Relaxed structures: Fm-3m Co2FeAl(111) on Fm-3m Pb(110)

5 cells of Co2FeAl(111) on 4 of Pb(110), with [1-21] along [1-10]; the film is strained by +1.5% and −0.5% in the plane and −0.6% along its normal. The learned potential PET-MAD placed the film on the substrate, for up to three pairs of terminations. DFT then relaxed up to 6 Å on each side of the interface, with the rest of the substrate held and the rest of the film rigid, and the same atoms of each slab alone.

The interface (20 Al, 40 Co, 20 Fe and 28 Pb atoms), relaxed in r2SCAN+rVV10:
108
Lattice="-7.0181 0 0 -3.5091 -9.9252 0 0 0 38.4" pbc="T T F"
Pb -7.022 -4.965 7.021
Pb -3.513 -4.965 7.021
Pb -3.513 -0.002 7.021
Pb -0.004 -0.002 7.021
Pb -8.781 -7.448 8.503
Pb -5.272 -7.448 8.503
Pb -5.272 -2.486 8.503
Pb -1.763 -2.486 8.503
Pb -7.014 -4.962 10.334
Pb -3.505 -4.962 10.334
Pb -7.014 0.001 10.334
Pb -3.505 0.001 10.334
Pb -8.773 -7.444 12.068
Pb -5.264 -7.444 12.068
Pb -5.264 -2.481 12.068
Pb -1.754 -2.481 12.068
Pb -3.663 -4.711 13.994
Pb -3.648 -0.251 13.968
Pb -0.154 -0.188 14.045
Pb -7.183 -4.766 14.053
Pb -5.605 -7.502 15.316
Pb -9.087 -7.386 15.315
Pb -2.011 -2.482 15.98
Pb -4.888 -2.494 17.241
Pb -7.453 -4.891 17.334
Pb -0.444 -0.069 17.326
Pb -7.453 -9.071 17.43
Pb -3.939 -5.842 17.427
Fe -1.92 -2.491 19.143
Fe -5.375 -8.39 19.267
Fe -8.876 -6.518 19.264
Fe -5.42 -4.464 19.32
Fe -5.418 -0.516 19.315
Co -7.747 -4.478 19.943
Co -4.231 -2.49 19.935
Co -0.729 -0.499 19.936
Co -7.717 -8.447 19.992
Co -4.206 -6.457 19.992
Al -3.045 -8.452 20.724
Al -6.552 -6.451 20.727
Al -3.047 -4.466 20.712
Al -6.575 -2.488 20.709
Al -3.045 -0.514 20.711
Co -1.876 -2.489 21.539
Co -5.38 -8.446 21.582
Co -8.889 -6.456 21.582
Co -5.375 -4.465 21.61
Co -5.376 -0.509 21.607
Fe -7.713 -8.441 22.431
Fe -4.204 -6.46 22.431
Fe -7.718 -4.468 22.414
Fe -4.199 -2.488 22.418
Fe -0.7 -0.508 22.413
Co -3.033 -8.445 23.198
Co -6.543 -6.454 23.198
Co -3.031 -4.473 23.192
Co -6.537 -2.487 23.189
Co -3.031 -0.5 23.191
Al -5.364 -8.442 24.04
Al -8.872 -6.455 24.04
Al -5.364 -4.47 24.048
Al -1.852 -2.486 24.021
Al -5.362 -0.503 24.047
Co -7.692 -8.441 24.847
Co -4.183 -6.455 24.847
Co -7.692 -4.471 24.847
Co -4.183 -2.485 24.847
Co -0.674 -0.5 24.847
Fe -3.014 -8.441 25.657
Fe -6.523 -6.455 25.657
Fe -3.014 -4.471 25.657
Fe -6.523 -2.485 25.657
Fe -3.014 -0.5 25.657
Co -5.353 -8.441 26.467
Co -8.862 -6.455 26.467
Co -5.353 -4.471 26.467
Co -1.844 -2.485 26.467
Co -5.353 -0.5 26.467
Al -7.692 -8.441 27.277
Al -4.183 -6.455 27.277
Al -7.692 -4.471 27.277
Al -4.183 -2.485 27.277
Al -0.674 -0.5 27.277
Co -3.014 -8.441 28.087
Co -6.523 -6.455 28.087
Co -3.014 -4.471 28.087
Co -6.523 -2.485 28.087
Co -3.014 -0.5 28.087
Fe -5.353 -8.441 28.898
Fe -8.862 -6.455 28.898
Fe -5.353 -4.471 28.898
Fe -1.844 -2.485 28.898
Fe -5.353 -0.5 28.898
Co -7.692 -8.441 29.707
Co -4.183 -6.455 29.707
Co -7.692 -4.471 29.707
Co -4.183 -2.485 29.707
Co -0.674 -0.5 29.707
Al -3.014 -8.441 30.517
Al -6.523 -6.455 30.517
Al -3.014 -4.471 30.517
Al -6.523 -2.485 30.517
Al -3.014 -0.5 30.517
Co -5.353 -8.441 31.328
Co -8.862 -6.455 31.328
Co -5.353 -4.471 31.328
Co -1.844 -2.485 31.328
Co -5.353 -0.5 31.328

The strained slab of Fm-3m Co2FeAl(111) alone (20 Al, 40 Co and 20 Fe atoms), relaxed in r2SCAN+rVV10:
80
Lattice="-7.0181 0 0 -3.5091 -9.9252 0 0 0 25.6" pbc="T T F"
Fe -5.464 -8.445 6.811
Fe -8.974 -6.46 6.81
Fe -5.464 -4.475 6.809
Fe -1.956 -2.49 6.811
Fe -5.464 -0.505 6.811
Co -7.794 -8.445 7.509
Co -4.285 -6.46 7.509
Co -7.794 -4.475 7.509
Co -4.285 -2.49 7.509
Co -0.776 -0.505 7.509
Al -3.109 -8.445 8.279
Al -6.618 -6.46 8.28
Al -3.108 -4.475 8.28
Al -6.618 -2.49 8.28
Al -3.109 -0.505 8.279
Co -5.442 -8.444 9.116
Co -8.951 -6.459 9.115
Co -5.442 -4.474 9.114
Co -1.933 -2.489 9.115
Co -5.442 -0.504 9.116
Fe -7.775 -8.444 9.968
Fe -4.266 -6.459 9.968
Fe -7.774 -4.474 9.968
Fe -4.266 -2.489 9.968
Fe -0.756 -0.503 9.968
Co -3.088 -8.443 10.745
Co -6.597 -6.458 10.745
Co -3.088 -4.473 10.745
Co -6.597 -2.488 10.745
Co -3.088 -0.503 10.745
Al -5.421 -8.442 11.579
Al -8.93 -6.457 11.579
Al -5.421 -4.472 11.579
Al -1.912 -2.487 11.579
Al -5.421 -0.502 11.579
Co -7.754 -8.441 12.395
Co -4.245 -6.456 12.395
Co -7.754 -4.471 12.395
Co -4.245 -2.486 12.395
Co -0.736 -0.501 12.395
Fe -3.075 -8.441 13.205
Fe -6.584 -6.456 13.205
Fe -3.075 -4.471 13.205
Fe -6.584 -2.486 13.205
Fe -3.075 -0.501 13.205
Co -5.415 -8.441 14.015
Co -8.924 -6.456 14.015
Co -5.415 -4.471 14.015
Co -1.905 -2.486 14.015
Co -5.415 -0.501 14.015
Al -7.754 -8.441 14.825
Al -4.245 -6.456 14.825
Al -7.754 -4.471 14.825
Al -4.245 -2.486 14.825
Al -0.736 -0.501 14.825
Co -3.075 -8.441 15.635
Co -6.584 -6.456 15.635
Co -3.075 -4.471 15.635
Co -6.584 -2.486 15.635
Co -3.075 -0.501 15.635
Fe -5.415 -8.441 16.445
Fe -8.924 -6.456 16.445
Fe -5.415 -4.471 16.445
Fe -1.905 -2.486 16.445
Fe -5.415 -0.501 16.445
Co -7.754 -8.441 17.255
Co -4.245 -6.456 17.255
Co -7.754 -4.471 17.255
Co -4.245 -2.486 17.255
Co -0.736 -0.501 17.255
Al -3.075 -8.441 18.065
Al -6.584 -6.456 18.065
Al -3.075 -4.471 18.065
Al -6.584 -2.486 18.065
Al -3.075 -0.501 18.065
Co -5.415 -8.441 18.875
Co -8.924 -6.456 18.875
Co -5.415 -4.471 18.875
Co -1.905 -2.486 18.875
Co -5.415 -0.501 18.875

The interface (20 Al, 40 Co, 20 Fe and 28 Pb atoms), relaxed in r2SCAN+rVV10:
108
Lattice="-7.0181 0 0 -3.5091 -9.9252 0 0 0 38.4" pbc="T T F"
Pb -7.022 -4.965 6.912
Pb -3.513 -4.965 6.912
Pb -3.513 -0.002 6.912
Pb -0.004 -0.002 6.912
Pb -8.781 -7.448 8.395
Pb -5.272 -7.448 8.395
Pb -5.272 -2.486 8.395
Pb -1.763 -2.486 8.395
Pb -7.014 -4.962 10.225
Pb -3.505 -4.962 10.225
Pb -7.014 0.001 10.225
Pb -3.505 0.001 10.225
Pb -8.773 -7.444 11.959
Pb -5.264 -7.444 11.959
Pb -5.264 -2.481 11.959
Pb -1.754 -2.481 11.959
Pb -3.505 -9.781 13.668
Pb -3.474 -5.104 13.694
Pb -7.179 -4.969 13.812
Pb -3.699 -0.002 13.847
Pb -5.491 -7.45 15.301
Pb -5.231 -2.688 15.259
Pb -1.721 -2.276 15.253
Pb -7.047 -9.528 17.33
Pb -3.063 -7.455 17.294
Pb -7.046 -5.377 17.326
Pb -3.267 -3.957 17.422
Pb -6.784 -1.028 17.427
Al -4.622 -9.344 19.296
Al -8.032 -7.449 19.293
Al -4.625 -5.557 19.295
Al -8.057 -3.4 19.277
Al -4.551 -1.575 19.277
Co -6.91 -9.452 20.017
Co -6.912 -5.446 20.02
Co -3.382 -3.504 20.04
Co -6.893 -1.471 20.043
Co -3.376 -7.45 20.053
Fe -9.236 -9.432 20.792
Fe -5.735 -7.449 20.808
Fe -2.217 -5.467 20.791
Fe -5.724 -3.477 20.788
Fe -2.216 -1.497 20.787
Co -4.553 -9.436 21.66
Co -8.062 -7.448 21.652
Co -4.552 -5.463 21.658
Co -8.06 -3.48 21.651
Co -4.55 -1.493 21.651
Al -6.886 -9.433 22.452
Al -3.374 -7.449 22.462
Al -6.886 -5.462 22.453
Al -3.374 -3.477 22.457
Al -6.883 -1.496 22.458
Co -9.217 -9.435 23.249
Co -5.71 -7.448 23.248
Co -2.199 -5.461 23.249
Co -5.708 -3.48 23.244
Co -2.2 -1.491 23.244
Fe -4.535 -9.434 24.08
Fe -8.044 -7.448 24.079
Fe -4.535 -5.463 24.08
Fe -8.043 -3.477 24.077
Fe -4.534 -1.493 24.077
Co -6.864 -9.432 24.89
Co -3.355 -7.448 24.89
Co -6.864 -5.463 24.89
Co -3.355 -3.477 24.89
Co -6.864 -1.492 24.89
Al -9.204 -9.432 25.7
Al -5.695 -7.448 25.7
Al -2.186 -5.463 25.7
Al -5.695 -3.477 25.7
Al -2.186 -1.492 25.7
Co -4.525 -9.432 26.51
Co -8.034 -7.448 26.51
Co -4.525 -5.463 26.51
Co -8.034 -3.477 26.51
Co -4.525 -1.492 26.51
Fe -6.864 -9.432 27.32
Fe -3.355 -7.448 27.32
Fe -6.864 -5.463 27.32
Fe -3.355 -3.477 27.32
Fe -6.864 -1.492 27.32
Co -9.204 -9.432 28.13
Co -5.695 -7.448 28.13
Co -2.186 -5.463 28.13
Co -5.695 -3.477 28.13
Co -2.186 -1.492 28.13
Al -4.525 -9.432 28.94
Al -8.034 -7.448 28.94
Al -4.525 -5.463 28.94
Al -8.034 -3.477 28.94
Al -4.525 -1.492 28.94
Co -6.864 -9.432 29.75
Co -3.355 -7.448 29.75
Co -6.864 -5.463 29.75
Co -3.355 -3.477 29.75
Co -6.864 -1.492 29.75
Fe -9.204 -9.432 30.56
Fe -5.695 -7.448 30.56
Fe -2.186 -5.463 30.56
Fe -5.695 -3.477 30.56
Fe -2.186 -1.492 30.56
Co -4.525 -9.432 31.37
Co -8.034 -7.448 31.37
Co -4.525 -5.463 31.37
Co -8.034 -3.477 31.37
Co -4.525 -1.492 31.37

The strained slab of Fm-3m Co2FeAl(111) alone (20 Al, 40 Co and 20 Fe atoms), relaxed in r2SCAN+rVV10:
80
Lattice="-7.0181 0 0 -3.5091 -9.9252 0 0 0 25.6" pbc="T T F"
Al -4.75 -9.446 6.793
Al -8.259 -7.461 6.793
Al -4.75 -5.476 6.793
Al -1.241 -3.491 6.793
Al -4.75 -1.506 6.793
Co -7.075 -9.444 7.587
Co -3.566 -7.46 7.587
Co -7.075 -5.474 7.587
Co -3.566 -3.489 7.587
Co -7.075 -1.504 7.587
Fe -9.407 -9.447 8.23
Fe -5.898 -7.462 8.23
Fe -2.389 -5.477 8.23
Fe -5.898 -3.492 8.23
Fe -2.389 -1.507 8.23
Co -4.723 -9.446 9.174
Co -8.232 -7.461 9.174
Co -4.723 -5.476 9.174
Co -8.232 -3.491 9.174
Co -4.723 -1.506 9.174
Al -7.053 -9.446 9.965
Al -3.543 -7.46 9.965
Al -7.052 -5.476 9.965
Al -3.543 -3.49 9.965
Al -7.053 -1.505 9.965
Co -9.386 -9.446 10.758
Co -5.877 -7.461 10.758
Co -2.368 -5.476 10.758
Co -5.877 -3.491 10.758
Co -2.368 -1.506 10.758
Fe -4.705 -9.446 11.571
Fe -8.214 -7.461 11.571
Fe -4.705 -5.476 11.571
Fe -8.214 -3.491 11.571
Fe -4.705 -1.506 11.571
Co -7.037 -9.446 12.395
Co -3.528 -7.461 12.395
Co -7.037 -5.476 12.395
Co -3.528 -3.491 12.395
Co -7.037 -1.506 12.395
Al -9.377 -9.446 13.205
Al -5.868 -7.461 13.205
Al -2.359 -5.476 13.205
Al -5.868 -3.491 13.205
Al -2.359 -1.506 13.205
Co -4.698 -9.446 14.015
Co -8.207 -7.461 14.015
Co -4.698 -5.476 14.015
Co -8.207 -3.491 14.015
Co -4.698 -1.506 14.015
Fe -7.037 -9.446 14.825
Fe -3.528 -7.461 14.825
Fe -7.037 -5.476 14.825
Fe -3.528 -3.491 14.825
Fe -7.037 -1.506 14.825
Co -9.377 -9.446 15.635
Co -5.868 -7.461 15.635
Co -2.359 -5.476 15.635
Co -5.868 -3.491 15.635
Co -2.359 -1.506 15.635
Al -4.698 -9.446 16.445
Al -8.207 -7.461 16.445
Al -4.698 -5.476 16.445
Al -8.207 -3.491 16.445
Al -4.698 -1.506 16.445
Co -7.037 -9.446 17.255
Co -3.528 -7.461 17.255
Co -7.037 -5.476 17.255
Co -3.528 -3.491 17.255
Co -7.037 -1.506 17.255
Fe -9.377 -9.446 18.065
Fe -5.868 -7.461 18.065
Fe -2.359 -5.476 18.065
Fe -5.868 -3.491 18.065
Fe -2.359 -1.506 18.065
Co -4.698 -9.446 18.875
Co -8.207 -7.461 18.875
Co -4.698 -5.476 18.875
Co -8.207 -3.491 18.875
Co -4.698 -1.506 18.875
